Relaxed crystal structures

Hf3Bi (I4/mmm), relaxed in r2SCAN:
{"group": "I4/mmm", "cell": {"a": 4.375, "c": 9.449}, "sites": [["Hf", "2a", 0, 0, 0], ["Hf", "4d", 0, 0.5, 0.25], ["Bi", "2b", 0, 0, 0.5]]}

Ir2MoGa (I4/mmm), relaxed in r2SCAN:
{"group": "I4/mmm", "cell": {"a": 3.963, "c": 7.418}, "sites": [["Ga", "2a", 0, 0, 0], ["Ir", "4d", 0, 0.5, 0.25], ["Mo", "2b", 0, 0, 0.5]]}

Pt2TiGa (I4/mmm), relaxed in r2SCAN:
{"group": "I4/mmm", "cell": {"a": 3.968, "c": 7.613}, "sites": [["Ga", "2a", 0, 0, 0], ["Pt", "4d", 0, 0.5, 0.25], ["Ti", "2b", 0, 0, 0.5]]}

Pt2HfGa (I4/mmm), relaxed in r2SCAN:
{"group": "I4/mmm", "cell": {"a": 4.405, "c": 6.825}, "sites": [["Ga", "2a", 0, 0, 0], ["Pt", "4d", 0, 0.5, 0.25], ["Hf", "2b", 0, 0, 0.5]]}

Rh2TaSn (I4/mmm), relaxed in PBEsol:
{"group": "I4/mmm", "cell": {"a": 4.079, "c": 7.608}, "sites": [["Sn", "2a", 0, 0, 0], ["Rh", "4d", 0, 0.5, 0.25], ["Ta", "2b", 0, 0, 0.5]]}

Hf2TiPb (I4/mmm), relaxed in r2SCAN:
{"group": "I4/mmm", "cell": {"a": 4.267, "c": 9.305}, "sites": [["Ti", "2a", 0, 0, 0], ["Hf", "4d", 0, 0.5, 0.25], ["Pb", "2b", 0, 0, 0.5]]}

Zr3Pb (I4/mmm), relaxed in r2SCAN:
{"group": "I4/mmm", "cell": {"a": 4.381, "c": 9.646}, "sites": [["Zr", "2a", 0, 0, 0], ["Zr", "4d", 0, 0.5, 0.25], ["Pb", "2b", 0, 0, 0.5]]}
